Relaxed surfaces of Mg4Ir7Ge6 (Im-3m)

Miller indices refer to the conventional cell with roughly a = 8.1 Å. A slab's termination, or an adsorbate's site, needn't be the most stable one. Unless it was free, the lattice is the bulk crystal's, which may come from another functional.

A (111) slab with H added as an adsorbate (48 Ge, 1 H, 56 Ir and 32 Mg atoms), relaxed in RPBE with the first 95 atoms held:
137
Lattice="11.6086 0 0 0 20.1067 0 0 0 23.7984" pbc="T T F"
Ir 0 0.009 6.357
Mg 5.804 3.368 6.672
Mg 0 13.389 6.678
Ge 3.912 15.695 6.849
Ge 7.696 15.695 6.849
Ge 1.872 5.595 6.857
Ge 9.736 5.595 6.857
Ge 0 8.866 6.853
Ge 5.804 18.933 6.852
Ir 4.425 0.817 7.175
Ir 7.183 0.817 7.175
Ge 1.939 1.115 7.25
Ge 9.67 1.115 7.25
Mg 0 3.308 7.23
Ir 2.926 3.419 7.175
Ir 8.683 3.419 7.175
Ir 4.279 5.832 7.16
Ir 7.33 5.832 7.16
Mg 2.898 8.37 7.248
Mg 8.71 8.37 7.248
Ir 1.386 10.844 7.16
Ir 10.222 10.844 7.16
Ir 2.911 13.493 7.159
Ir 8.697 13.493 7.159
Ir 1.499 15.872 7.173
Ir 10.109 15.872 7.173
Ge 0 17.88 7.249
Ge 5.804 7.823 7.285
Ge 3.868 11.179 7.287
Ge 7.74 11.179 7.287
Mg 5.804 13.453 7.27
Mg 2.896 18.443 7.251
Mg 8.712 18.443 7.251
Ir 0 6.701 8.076
Ir 5.804 16.755 8.083
Ge 5.804 5.398 9.131
Ge 1.776 12.384 9.126
Ge 9.833 12.384 9.126
Ge 0 15.418 9.149
Mg 0 -0.001 9.173
Ge 4.066 2.344 9.152
Ge 7.543 2.344 9.152
Mg 5.804 10.055 9.272
Ir 2.915 0.043 9.501
Ir 8.694 0.043 9.501
Ir 1.498 2.499 9.495
Ir 10.111 2.499 9.495
Mg 2.928 5.023 9.534
Mg 8.681 5.023 9.534
Ir 4.37 7.54 9.501
Ir 7.238 7.54 9.501
Mg 0 10.092 9.53
Ir 2.916 10.067 9.496
Ir 8.693 10.067 9.496
Ir 4.351 12.553 9.503
Ir 7.258 12.553 9.503
Mg 2.898 15.067 9.513
Mg 8.711 15.067 9.513
Ir 1.419 17.566 9.497
Ir 10.189 17.566 9.497
Mg 5.804 20.101 9.517
Ge 0 4.662 9.731
Ge 1.745 7.712 9.746
Ge 9.864 7.712 9.746
Ge 5.804 14.756 9.787
Ge 4.049 17.766 9.771
Ge 7.56 17.766 9.771
Ir 0 13.39 10.639
Ir 5.804 3.365 10.66
Ge 0 2 11.511
Ge 1.756 19.097 11.527
Ge 9.853 19.097 11.527
Ge 4.06 9.043 11.553
Ge 7.549 9.043 11.553
Ge 5.804 12.093 11.567
Mg 2.907 1.688 11.786
Mg 8.702 1.688 11.786
Ir 1.453 4.203 11.795
Ir 10.155 4.203 11.795
Ir 2.889 6.688 11.802
Mg 5.804 6.664 11.769
Ir 8.72 6.688 11.802
Ir 1.434 9.216 11.797
Ir 10.175 9.216 11.797
Mg 2.877 11.732 11.764
Mg 8.732 11.732 11.764
Ir 4.306 14.257 11.803
Ir 7.302 14.257 11.803
Ir 2.89 16.712 11.797
Ir 8.719 16.712 11.797
Mg 0 16.761 11.781
Ir 4.385 19.296 11.801
Ir 7.224 19.296 11.801
Mg 0 6.7 12.027
Mg 5.804 16.757 12.125
Ge 9.864 14.418 12.14
Ge 5.805 1.338 12.15
Ge 4.028 4.37 12.171
Ge 7.581 4.369 12.171
Ge 0.01 11.346 12.173
Ge 1.753 14.409 12.159
Ir -0.001 0.005 13.215
Ir 5.824 10.04 13.205
Mg 11.607 3.303 14.027
Ge 1.928 5.579 14.01
Ge 9.67 5.575 14.009
Mg 8.692 8.392 14.048
Ge 11.592 8.936 14.009
Ge 3.846 15.645 14.045
Ge 7.726 15.654 14.047
Mg 2.897 18.426 14.048
Mg 8.694 18.428 14.048
Ge 5.797 18.984 14.044
Ir 4.301 0.886 14.124
Ir 7.302 0.879 14.128
Ir 2.893 3.268 14.142
Ir 8.714 3.264 14.141
Ir 4.413 5.905 14.141
Ir 7.19 5.908 14.139
Mg 2.9 8.36 14.054
Ir 10.078 10.939 14.131
Ir 8.705 13.348 14.122
Mg 5.807 13.462 14.073
Ir 1.363 15.956 14.113
Ir 10.208 15.956 14.123
Ir 1.55 10.875 14.179
Ir 2.933 13.326 14.164
Ge 1.889 1.065 14.45
Ge 9.714 1.061 14.448
Ge 5.802 7.882 14.445
Ge 3.969 11.127 14.389
Ge 7.673 11.167 14.451
Ge 11.593 17.938 14.457
Mg 5.805 3.362 14.621
Mg 11.504 13.466 14.574
Ir 5.787 16.752 14.948
H 1.655 12.432 15.116

A (111) slab with H added as an adsorbate (48 Ge, 1 H, 56 Ir and 32 Mg atoms), relaxed in RPBE with the first 95 atoms held:
137
Lattice="11.6086 0 0 0 20.1067 0 0 0 23.7984" pbc="T T F"
Ir 0 0.009 6.357
Mg 5.804 3.368 6.672
Mg 0 13.389 6.678
Ge 3.912 15.695 6.849
Ge 7.696 15.695 6.849
Ge 1.872 5.595 6.857
Ge 9.736 5.595 6.857
Ge 0 8.866 6.853
Ge 5.804 18.933 6.852
Ir 4.425 0.817 7.175
Ir 7.183 0.817 7.175
Ge 1.939 1.115 7.25
Ge 9.67 1.115 7.25
Mg 0 3.308 7.23
Ir 2.926 3.419 7.175
Ir 8.683 3.419 7.175
Ir 4.279 5.832 7.16
Ir 7.33 5.832 7.16
Mg 2.898 8.37 7.248
Mg 8.71 8.37 7.248
Ir 1.386 10.844 7.16
Ir 10.222 10.844 7.16
Ir 2.911 13.493 7.159
Ir 8.697 13.493 7.159
Ir 1.499 15.872 7.173
Ir 10.109 15.872 7.173
Ge 0 17.88 7.249
Ge 5.804 7.823 7.285
Ge 3.868 11.179 7.287
Ge 7.74 11.179 7.287
Mg 5.804 13.453 7.27
Mg 2.896 18.443 7.251
Mg 8.712 18.443 7.251
Ir 0 6.701 8.076
Ir 5.804 16.755 8.083
Ge 5.804 5.398 9.131
Ge 1.776 12.384 9.126
Ge 9.833 12.384 9.126
Ge 0 15.418 9.149
Mg 0 -0.001 9.173
Ge 4.066 2.344 9.152
Ge 7.543 2.344 9.152
Mg 5.804 10.055 9.272
Ir 2.915 0.043 9.501
Ir 8.694 0.043 9.501
Ir 1.498 2.499 9.495
Ir 10.111 2.499 9.495
Mg 2.928 5.023 9.534
Mg 8.681 5.023 9.534
Ir 4.37 7.54 9.501
Ir 7.238 7.54 9.501
Mg 0 10.092 9.53
Ir 2.916 10.067 9.496
Ir 8.693 10.067 9.496
Ir 4.351 12.553 9.503
Ir 7.258 12.553 9.503
Mg 2.898 15.067 9.513
Mg 8.711 15.067 9.513
Ir 1.419 17.566 9.497
Ir 10.189 17.566 9.497
Mg 5.804 20.101 9.517
Ge 0 4.662 9.731
Ge 1.745 7.712 9.746
Ge 9.864 7.712 9.746
Ge 5.804 14.756 9.787
Ge 4.049 17.766 9.771
Ge 7.56 17.766 9.771
Ir 0 13.39 10.639
Ir 5.804 3.365 10.66
Ge 0 2 11.511
Ge 1.756 19.097 11.527
Ge 9.853 19.097 11.527
Ge 4.06 9.043 11.553
Ge 7.549 9.043 11.553
Ge 5.804 12.093 11.567
Mg 2.907 1.688 11.786
Mg 8.702 1.688 11.786
Ir 1.453 4.203 11.795
Ir 10.155 4.203 11.795
Ir 2.889 6.688 11.802
Mg 5.804 6.664 11.769
Ir 8.72 6.688 11.802
Ir 1.434 9.216 11.797
Ir 10.175 9.216 11.797
Mg 2.877 11.732 11.764
Mg 8.732 11.732 11.764
Ir 4.306 14.257 11.803
Ir 7.302 14.257 11.803
Ir 2.89 16.712 11.797
Ir 8.719 16.712 11.797
Mg 0 16.761 11.781
Ir 4.385 19.296 11.801
Ir 7.224 19.296 11.801
Mg 0 6.7 12.027
Mg 5.804 16.757 12.125
Ge 1.737 14.412 12.147
Ge 9.871 14.413 12.146
Ge 5.809 1.334 12.154
Ge 4.035 4.374 12.167
Ge 7.608 4.36 12.172
Ge 0.001 11.359 12.166
Ir 0.017 0.006 13.21
Ir 5.801 10.063 13.22
Mg 0.006 3.325 14.03
Ge 1.925 5.587 13.998
Ge 9.671 5.593 13.995
Ge 11.604 8.931 14.01
Ge 3.862 15.644 14.046
Ge 7.741 15.641 14.048
Mg 2.893 18.429 14.045
Ir 7.347 0.811 14.118
Ir 4.309 0.9 14.114
Ir 2.914 3.281 14.139
Ir 4.414 5.906 14.142
Ir 7.176 5.936 14.121
Mg 2.901 8.388 14.052
Mg 8.692 8.397 14.051
Ir 1.521 10.924 14.141
Ir 10.084 10.926 14.136
Ir 2.877 13.34 14.123
Ir 8.732 13.341 14.124
Mg 5.802 13.45 14.066
Ir 1.376 15.942 14.123
Ir 10.229 15.938 14.126
Mg 8.706 18.405 14.056
Ge 5.782 18.981 14.052
Ir 8.704 3.29 14.242
Ge 9.743 1.08 14.421
Ge 5.786 7.901 14.448
Ge 3.927 11.162 14.442
Ge 7.677 11.163 14.439
Ge 11.605 17.934 14.449
Ge 1.896 1.083 14.463
Mg 5.821 3.378 14.591
Mg 0.001 13.39 14.627
Ir 5.801 16.745 14.943
H 8.026 3.293 15.712

A (111) slab with OH added as an adsorbate (48 Ge, 1 H, 56 Ir, 32 Mg and 1 O atoms), relaxed in RPBE with the first 95 atoms held:
138
Lattice="11.6086 0 0 0 20.1067 0 0 0 23.7984" pbc="T T F"
Ir 0 0.009 6.357
Mg 5.804 3.368 6.672
Mg 0 13.389 6.678
Ge 3.912 15.695 6.849
Ge 7.696 15.695 6.849
Ge 1.872 5.595 6.857
Ge 9.736 5.595 6.857
Ge 0 8.866 6.853
Ge 5.804 18.933 6.852
Ir 4.425 0.817 7.175
Ir 7.183 0.817 7.175
Ge 1.939 1.115 7.25
Ge 9.67 1.115 7.25
Mg 0 3.308 7.23
Ir 2.926 3.419 7.175
Ir 8.683 3.419 7.175
Ir 4.279 5.832 7.16
Ir 7.33 5.832 7.16
Mg 2.898 8.37 7.248
Mg 8.71 8.37 7.248
Ir 1.386 10.844 7.16
Ir 10.222 10.844 7.16
Ir 2.911 13.493 7.159
Ir 8.697 13.493 7.159
Ir 1.499 15.872 7.173
Ir 10.109 15.872 7.173
Ge 0 17.88 7.249
Ge 5.804 7.823 7.285
Ge 3.868 11.179 7.287
Ge 7.74 11.179 7.287
Mg 5.804 13.453 7.27
Mg 2.896 18.443 7.251
Mg 8.712 18.443 7.251
Ir 0 6.701 8.076
Ir 5.804 16.755 8.083
Ge 5.804 5.398 9.131
Ge 1.776 12.384 9.126
Ge 9.833 12.384 9.126
Ge 0 15.418 9.149
Mg 0 -0.001 9.173
Ge 4.066 2.344 9.152
Ge 7.543 2.344 9.152
Mg 5.804 10.055 9.272
Ir 2.915 0.043 9.501
Ir 8.694 0.043 9.501
Ir 1.498 2.499 9.495
Ir 10.111 2.499 9.495
Mg 2.928 5.023 9.534
Mg 8.681 5.023 9.534
Ir 4.37 7.54 9.501
Ir 7.238 7.54 9.501
Mg 0 10.092 9.53
Ir 2.916 10.067 9.496
Ir 8.693 10.067 9.496
Ir 4.351 12.553 9.503
Ir 7.258 12.553 9.503
Mg 2.898 15.067 9.513
Mg 8.711 15.067 9.513
Ir 1.419 17.566 9.497
Ir 10.189 17.566 9.497
Mg 5.804 20.101 9.517
Ge 0 4.662 9.731
Ge 1.745 7.712 9.746
Ge 9.864 7.712 9.746
Ge 5.804 14.756 9.787
Ge 4.049 17.766 9.771
Ge 7.56 17.766 9.771
Ir 0 13.39 10.639
Ir 5.804 3.365 10.66
Ge 0 2 11.511
Ge 1.756 19.097 11.527
Ge 9.853 19.097 11.527
Ge 4.06 9.043 11.553
Ge 7.549 9.043 11.553
Ge 5.804 12.093 11.567
Mg 2.907 1.688 11.786
Mg 8.702 1.688 11.786
Ir 1.453 4.203 11.795
Ir 10.155 4.203 11.795
Ir 2.889 6.688 11.802
Mg 5.804 6.664 11.769
Ir 8.72 6.688 11.802
Ir 1.434 9.216 11.797
Ir 10.175 9.216 11.797
Mg 2.877 11.732 11.764
Mg 8.732 11.732 11.764
Ir 4.306 14.257 11.803
Ir 7.302 14.257 11.803
Ir 2.89 16.712 11.797
Ir 8.719 16.712 11.797
Mg 0 16.761 11.781
Ir 4.385 19.296 11.801
Ir 7.224 19.296 11.801
Mg 0 6.7 12.027
Mg 5.804 16.757 12.125
Ge 5.804 1.326 12.135
Ge 1.727 14.421 12.121
Ge 9.881 14.42 12.123
Ge 4.029 4.369 12.171
Ge 7.58 4.369 12.171
Ge 0 11.355 12.171
Ir 0.002 0 13.218
Ir 5.805 10.06 13.222
Ge 3.836 15.648 13.946
Mg 0.002 3.258 14.022
Ge 1.947 5.547 14.011
Ge 9.667 5.55 14.011
Ge 0.001 8.918 14.016
Ge 7.779 15.65 13.963
Mg 2.911 18.411 14.045
Mg 8.711 18.415 14.044
Ir 4.35 0.831 14.121
Ir 7.264 0.836 14.118
Ir 2.915 3.23 14.131
Ir 8.698 3.234 14.133
Ir 4.423 5.91 14.138
Ir 7.189 5.909 14.138
Mg 2.906 8.375 14.051
Mg 8.706 8.374 14.051
Ir 1.527 10.91 14.145
Ir 10.086 10.909 14.146
Ir 2.789 13.328 14.086
Ir 8.807 13.328 14.084
Ir 1.355 15.907 14.132
Ir 10.259 15.917 14.125
Ge 5.811 18.851 14.121
Mg 5.821 13.519 14.278
Ge 1.929 1.022 14.443
Ge 9.684 1.026 14.443
Ge 5.806 7.892 14.448
Ge 3.93 11.176 14.422
Ge 7.683 11.17 14.422
Ge 0.007 17.933 14.458
Mg 5.805 3.353 14.606
Mg 11.603 13.364 14.675
Ir 5.796 16.581 15.026
O 5.803 14.591 16
H 5.007 14.53 16.555

A (111) slab with OH added as an adsorbate (48 Ge, 1 H, 56 Ir, 32 Mg and 1 O atoms), relaxed in RPBE with the first 95 atoms held:
138
Lattice="11.6086 0 0 0 20.1067 0 0 0 23.7984" pbc="T T F"
Ir 0 0.009 6.357
Mg 5.804 3.368 6.672
Mg 0 13.389 6.678
Ge 3.912 15.695 6.849
Ge 7.696 15.695 6.849
Ge 1.872 5.595 6.857
Ge 9.736 5.595 6.857
Ge 0 8.866 6.853
Ge 5.804 18.933 6.852
Ir 4.425 0.817 7.175
Ir 7.183 0.817 7.175
Ge 1.939 1.115 7.25
Ge 9.67 1.115 7.25
Mg 0 3.308 7.23
Ir 2.926 3.419 7.175
Ir 8.683 3.419 7.175
Ir 4.279 5.832 7.16
Ir 7.33 5.832 7.16
Mg 2.898 8.37 7.248
Mg 8.71 8.37 7.248
Ir 1.386 10.844 7.16
Ir 10.222 10.844 7.16
Ir 2.911 13.493 7.159
Ir 8.697 13.493 7.159
Ir 1.499 15.872 7.173
Ir 10.109 15.872 7.173
Ge 0 17.88 7.249
Ge 5.804 7.823 7.285
Ge 3.868 11.179 7.287
Ge 7.74 11.179 7.287
Mg 5.804 13.453 7.27
Mg 2.896 18.443 7.251
Mg 8.712 18.443 7.251
Ir 0 6.701 8.076
Ir 5.804 16.755 8.083
Ge 5.804 5.398 9.131
Ge 1.776 12.384 9.126
Ge 9.833 12.384 9.126
Ge 0 15.418 9.149
Mg 0 -0.001 9.173
Ge 4.066 2.344 9.152
Ge 7.543 2.344 9.152
Mg 5.804 10.055 9.272
Ir 2.915 0.043 9.501
Ir 8.694 0.043 9.501
Ir 1.498 2.499 9.495
Ir 10.111 2.499 9.495
Mg 2.928 5.023 9.534
Mg 8.681 5.023 9.534
Ir 4.37 7.54 9.501
Ir 7.238 7.54 9.501
Mg 0 10.092 9.53
Ir 2.916 10.067 9.496
Ir 8.693 10.067 9.496
Ir 4.351 12.553 9.503
Ir 7.258 12.553 9.503
Mg 2.898 15.067 9.513
Mg 8.711 15.067 9.513
Ir 1.419 17.566 9.497
Ir 10.189 17.566 9.497
Mg 5.804 20.101 9.517
Ge 0 4.662 9.731
Ge 1.745 7.712 9.746
Ge 9.864 7.712 9.746
Ge 5.804 14.756 9.787
Ge 4.049 17.766 9.771
Ge 7.56 17.766 9.771
Ir 0 13.39 10.639
Ir 5.804 3.365 10.66
Ge 0 2 11.511
Ge 1.756 19.097 11.527
Ge 9.853 19.097 11.527
Ge 4.06 9.043 11.553
Ge 7.549 9.043 11.553
Ge 5.804 12.093 11.567
Mg 2.907 1.688 11.786
Mg 8.702 1.688 11.786
Ir 1.453 4.203 11.795
Ir 10.155 4.203 11.795
Ir 2.889 6.688 11.802
Mg 5.804 6.664 11.769
Ir 8.72 6.688 11.802
Ir 1.434 9.216 11.797
Ir 10.175 9.216 11.797
Mg 2.877 11.732 11.764
Mg 8.732 11.732 11.764
Ir 4.306 14.257 11.803
Ir 7.302 14.257 11.803
Ir 2.89 16.712 11.797
Ir 8.719 16.712 11.797
Mg 0 16.761 11.781
Ir 4.385 19.296 11.801
Ir 7.224 19.296 11.801
Mg 0 6.7 12.027
Mg 5.804 16.757 12.125
Ge 5.844 1.327 12.062
Ge 1.738 14.408 12.132
Ge 9.864 14.411 12.143
Ge 4.017 4.367 12.16
Ge 7.58 4.372 12.181
Ge 11.607 11.357 12.17
Ir 0.043 0.007 13.199
Ir 5.793 10.054 13.221
Ir 4.458 1.196 14.036
Mg 11.607 3.321 14.026
Ge 1.9 5.578 13.997
Ge 9.657 5.58 14.022
Mg 2.896 8.382 14.049
Ge 11.599 8.934 14.016
Ge 3.842 15.638 14.042
Ge 5.721 19.022 14.02
Ir 7.287 0.854 14.135
Ir 8.746 3.245 14.128
Ir 4.39 5.864 14.149
Ir 7.187 5.946 14.124
Mg 8.674 8.4 14.053
Ir 1.524 10.914 14.139
Ir 10.067 10.917 14.134
Ir 2.857 13.344 14.126
Ir 8.724 13.343 14.127
Mg 5.791 13.455 14.07
Ge 7.717 15.642 14.055
Ir 1.315 15.889 14.108
Ir 10.207 15.925 14.131
Mg 8.634 18.402 14.055
Ir 2.963 3.25 14.201
Mg 2.855 18.329 14.164
Ge 9.722 1.039 14.417
Ge 3.925 11.166 14.441
Ge 7.664 11.167 14.441
Ge 11.559 17.929 14.413
Ge 1.882 1.007 14.492
Ge 5.763 7.876 14.457
Mg 11.587 13.351 14.639
Mg 5.938 3.484 14.692
Ir 5.769 16.779 14.911
O 2.39 19.62 15.744
H 3.153 19.896 16.287

A (111) slab with OH added as an adsorbate (48 Ge, 1 H, 56 Ir, 32 Mg and 1 O atoms), relaxed in RPBE with the first 95 atoms held:
138
Lattice="11.6086 0 0 0 20.1067 0 0 0 23.7984" pbc="T T F"
Ir 0 0.009 6.357
Mg 5.804 3.368 6.672
Mg 0 13.389 6.678
Ge 3.912 15.695 6.849
Ge 7.696 15.695 6.849
Ge 1.872 5.595 6.857
Ge 9.736 5.595 6.857
Ge 0 8.866 6.853
Ge 5.804 18.933 6.852
Ir 4.425 0.817 7.175
Ir 7.183 0.817 7.175
Ge 1.939 1.115 7.25
Ge 9.67 1.115 7.25
Mg 0 3.308 7.23
Ir 2.926 3.419 7.175
Ir 8.683 3.419 7.175
Ir 4.279 5.832 7.16
Ir 7.33 5.832 7.16
Mg 2.898 8.37 7.248
Mg 8.71 8.37 7.248
Ir 1.386 10.844 7.16
Ir 10.222 10.844 7.16
Ir 2.911 13.493 7.159
Ir 8.697 13.493 7.159
Ir 1.499 15.872 7.173
Ir 10.109 15.872 7.173
Ge 0 17.88 7.249
Ge 5.804 7.823 7.285
Ge 3.868 11.179 7.287
Ge 7.74 11.179 7.287
Mg 5.804 13.453 7.27
Mg 2.896 18.443 7.251
Mg 8.712 18.443 7.251
Ir 0 6.701 8.076
Ir 5.804 16.755 8.083
Ge 5.804 5.398 9.131
Ge 1.776 12.384 9.126
Ge 9.833 12.384 9.126
Ge 0 15.418 9.149
Mg 0 -0.001 9.173
Ge 4.066 2.344 9.152
Ge 7.543 2.344 9.152
Mg 5.804 10.055 9.272
Ir 2.915 0.043 9.501
Ir 8.694 0.043 9.501
Ir 1.498 2.499 9.495
Ir 10.111 2.499 9.495
Mg 2.928 5.023 9.534
Mg 8.681 5.023 9.534
Ir 4.37 7.54 9.501
Ir 7.238 7.54 9.501
Mg 0 10.092 9.53
Ir 2.916 10.067 9.496
Ir 8.693 10.067 9.496
Ir 4.351 12.553 9.503
Ir 7.258 12.553 9.503
Mg 2.898 15.067 9.513
Mg 8.711 15.067 9.513
Ir 1.419 17.566 9.497
Ir 10.189 17.566 9.497
Mg 5.804 20.101 9.517
Ge 0 4.662 9.731
Ge 1.745 7.712 9.746
Ge 9.864 7.712 9.746
Ge 5.804 14.756 9.787
Ge 4.049 17.766 9.771
Ge 7.56 17.766 9.771
Ir 0 13.39 10.639
Ir 5.804 3.365 10.66
Ge 0 2 11.511
Ge 1.756 19.097 11.527
Ge 9.853 19.097 11.527
Ge 4.06 9.043 11.553
Ge 7.549 9.043 11.553
Ge 5.804 12.093 11.567
Mg 2.907 1.688 11.786
Mg 8.702 1.688 11.786
Ir 1.453 4.203 11.795
Ir 10.155 4.203 11.795
Ir 2.889 6.688 11.802
Mg 5.804 6.664 11.769
Ir 8.72 6.688 11.802
Ir 1.434 9.216 11.797
Ir 10.175 9.216 11.797
Mg 2.877 11.732 11.764
Mg 8.732 11.732 11.764
Ir 4.306 14.257 11.803
Ir 7.302 14.257 11.803
Ir 2.89 16.712 11.797
Ir 8.719 16.712 11.797
Mg 0 16.761 11.781
Ir 4.385 19.296 11.801
Ir 7.224 19.296 11.801
Mg 0 6.7 12.027
Mg 5.804 16.757 12.125
Ge 1.737 14.411 12.146
Ge 9.871 14.411 12.146
Ge 5.804 1.34 12.167
Ge 4.03 4.385 12.176
Ge 7.579 4.385 12.176
Ge 0 11.36 12.168
Ir 0 0.004 13.214
Ir 5.805 10.057 13.201
Mg 0 3.276 14.022
Ge 1.892 5.583 14.001
Ge 9.716 5.584 14
Mg 2.9 8.394 14.048
Mg 8.707 8.394 14.047
Ge -0.001 8.935 14.003
Ge 3.866 15.638 14.048
Ge 7.743 15.639 14.048
Mg 2.901 18.411 14.05
Mg 8.709 18.412 14.049
Ir 4.273 0.846 14.125
Ir 7.335 0.847 14.125
Ir 2.89 3.272 14.123
Ir 8.719 3.272 14.123
Ir 1.529 10.921 14.139
Ir 10.08 10.921 14.139
Ir 2.875 13.336 14.123
Ir 8.734 13.337 14.123
Mg 5.804 13.449 14.065
Ir 1.378 15.937 14.124
Ir 10.231 15.936 14.124
Ge 5.805 18.984 14.069
Ir 4.341 5.942 14.19
Ir 7.267 5.941 14.19
Ge 5.804 7.91 14.387
Ge 3.934 11.16 14.439
Ge 7.675 11.161 14.439
Ge 0 17.93 14.445
Ge 1.888 1.061 14.459
Ge 9.721 1.061 14.46
Mg 0 13.385 14.627
Mg 5.804 3.097 14.788
Ir 5.804 16.741 14.946
O 5.806 4.948 15.616
H 5.806 5.358 16.494

A (111) slab (48 Ge, 56 Ir and 32 Mg atoms), relaxed in RPBE with the first 95 atoms held:
136
Lattice="11.6086 0 0 0 20.1067 0 0 0 23.7984" pbc="T T F"
Ir 0 0.009 6.357
Mg 5.804 3.368 6.672
Mg 0 13.389 6.678
Ge 3.912 15.695 6.849
Ge 7.696 15.695 6.849
Ge 1.872 5.595 6.857
Ge 9.736 5.595 6.857
Ge 0 8.866 6.853
Ge 5.804 18.933 6.852
Ir 4.425 0.817 7.175
Ir 7.183 0.817 7.175
Ge 1.939 1.115 7.25
Ge 9.67 1.115 7.25
Mg 0 3.308 7.23
Ir 2.926 3.419 7.175
Ir 8.683 3.419 7.175
Ir 4.279 5.832 7.16
Ir 7.33 5.832 7.16
Mg 2.898 8.37 7.248
Mg 8.71 8.37 7.248
Ir 1.386 10.844 7.16
Ir 10.222 10.844 7.16
Ir 2.911 13.493 7.159
Ir 8.697 13.493 7.159
Ir 1.499 15.872 7.173
Ir 10.109 15.872 7.173
Ge 0 17.88 7.249
Ge 5.804 7.823 7.285
Ge 3.868 11.179 7.287
Ge 7.74 11.179 7.287
Mg 5.804 13.453 7.27
Mg 2.896 18.443 7.251
Mg 8.712 18.443 7.251
Ir 0 6.701 8.076
Ir 5.804 16.755 8.083
Ge 5.804 5.398 9.131
Ge 1.776 12.384 9.126
Ge 9.833 12.384 9.126
Ge 0 15.418 9.149
Mg 0 -0.001 9.173
Ge 4.066 2.344 9.152
Ge 7.543 2.344 9.152
Mg 5.804 10.055 9.272
Ir 2.915 0.043 9.501
Ir 8.694 0.043 9.501
Ir 1.498 2.499 9.495
Ir 10.111 2.499 9.495
Mg 2.928 5.023 9.534
Mg 8.681 5.023 9.534
Ir 4.37 7.54 9.501
Ir 7.238 7.54 9.501
Mg 0 10.092 9.53
Ir 2.916 10.067 9.496
Ir 8.693 10.067 9.496
Ir 4.351 12.553 9.503
Ir 7.258 12.553 9.503
Mg 2.898 15.067 9.513
Mg 8.711 15.067 9.513
Ir 1.419 17.566 9.497
Ir 10.189 17.566 9.497
Mg 5.804 20.101 9.517
Ge 0 4.662 9.731
Ge 1.745 7.712 9.746
Ge 9.864 7.712 9.746
Ge 5.804 14.756 9.787
Ge 4.049 17.766 9.771
Ge 7.56 17.766 9.771
Ir 0 13.39 10.639
Ir 5.804 3.365 10.66
Ge 0 2 11.511
Ge 1.756 19.097 11.527
Ge 9.853 19.097 11.527
Ge 4.06 9.043 11.553
Ge 7.549 9.043 11.553
Ge 5.804 12.093 11.567
Mg 2.907 1.688 11.786
Mg 8.702 1.688 11.786
Ir 1.453 4.203 11.795
Ir 10.155 4.203 11.795
Ir 2.889 6.688 11.802
Mg 5.804 6.664 11.769
Ir 8.72 6.688 11.802
Ir 1.434 9.216 11.797
Ir 10.175 9.216 11.797
Mg 2.877 11.732 11.764
Mg 8.732 11.732 11.764
Ir 4.306 14.257 11.803
Ir 7.302 14.257 11.803
Ir 2.89 16.712 11.797
Ir 8.719 16.712 11.797
Mg 0 16.761 11.781
Ir 4.385 19.296 11.801
Ir 7.224 19.296 11.801
Mg 0 6.7 12.027
Mg 5.804 16.757 12.125
Ge 1.738 14.413 12.146
Ge 9.87 14.412 12.146
Ge 5.804 1.336 12.15
Ge 4.028 4.372 12.172
Ge 7.58 4.372 12.171
Ge 0 11.358 12.167
Ir -0.001 -0.002 13.212
Ir 5.804 10.054 13.221
Mg -0.001 3.304 14.029
Ge 1.933 5.58 14.011
Ge 9.672 5.575 14.012
Ge 0.001 8.935 14.012
Ge 3.867 15.643 14.048
Ge 7.741 15.641 14.049
Mg 2.903 18.424 14.045
Mg 8.703 18.422 14.046
Ir 4.303 0.886 14.125
Ir 7.303 0.88 14.126
Ir 2.889 3.267 14.142
Ir 8.717 3.262 14.139
Ir 4.416 5.911 14.14
Ir 7.191 5.912 14.141
Mg 2.907 8.387 14.05
Mg 8.703 8.385 14.05
Ir 1.527 10.925 14.138
Ir 10.082 10.923 14.139
Ir 2.878 13.339 14.124
Ir 8.73 13.337 14.124
Mg 5.804 13.45 14.069
Ir 1.38 15.938 14.124
Ir 10.227 15.94 14.124
Ge 5.801 18.985 14.053
Ge 1.892 1.063 14.448
Ge 9.715 1.059 14.447
Ge 5.804 7.888 14.446
Ge 3.932 11.162 14.443
Ge 7.676 11.159 14.443
Ge 0 17.929 14.444
Mg 5.805 3.364 14.619
Mg -0.001 13.388 14.625
Ir 5.804 16.747 14.943
